Relaxed point defects in CaPtGa4 (Cmcm)

Each is one defect in a periodic cell, named by the atoms that it adds and removes. Nearby atoms may have rearranged, and its site needn't be the most stable one. Unless it was free, the lattice is the bulk crystal's, which may come from another functional.

One Ca vacancy (Ca7Ga32Pt8), relaxed in r2SCAN:
47
Lattice="-2.1256 7.736 -6.733 4.2512 -15.4719 0 -10.6281 7.736 0" pbc="T T T"
Ga 2.123 -7.731 -6.715
Ga -4.254 -0.016 -6.708
Ga 0.003 -0.015 -6.711
Ga -6.39 7.723 -6.675
Ga -4.225 2.766 -6.407
Ga -8.501 2.912 -6.363
Ga -10.627 10.458 -6.391
Ga -6.396 10.492 -6.406
Ga 0.024 -6.795 -5.05
Pt -4.255 -4.409 -5.05
Pt -0.04 -4.324 -5.05
Ca -6.366 -1.993 -5.05
Ca -2.133 -1.987 -5.05
Ga -6.396 0.929 -5.05
Ga -2.118 0.93 -5.05
Pt -6.329 3.403 -5.05
Pt -2.114 3.41 -5.05
Ca -4.251 5.762 -5.05
Ga -8.514 8.493 -5.05
Ga -2.145 -4.98 -3.693
Ga -4.225 2.766 -3.692
Ga -8.501 2.912 -3.737
Ga -10.627 10.458 -3.709
Ga 2.123 -7.731 -3.385
Ga -4.254 -0.016 -3.392
Ga 0.003 -0.015 -3.388
Ga -6.39 7.723 -3.425
Ga 0.112 -2.696 -3.114
Ga -6.487 5.035 -3.113
Ga 2.112 -10.489 -3.019
Ga -4.235 -2.798 -3.027
Ga -8.5 6.798 -1.795
Ga -0.011 -8.685 -1.69
Ca 0.015 -5.762 -1.719
Pt -6.377 -3.408 -1.734
Pt -2.127 -3.415 -1.685
Ga -2.137 -0.949 -1.676
Ca -6.392 1.969 -1.725
Pt -4.253 4.321 -1.682
Ca -4.266 -5.767 -1.642
Ga -6.375 -0.938 -1.571
Ca -2.11 1.974 -1.647
Pt -8.503 4.328 -1.633
Ga 2.238 -10.432 -0.253
Ga -0.014 -2.753 -0.348
Ga -4.362 -2.701 -0.253
Ga -6.361 4.938 -0.34
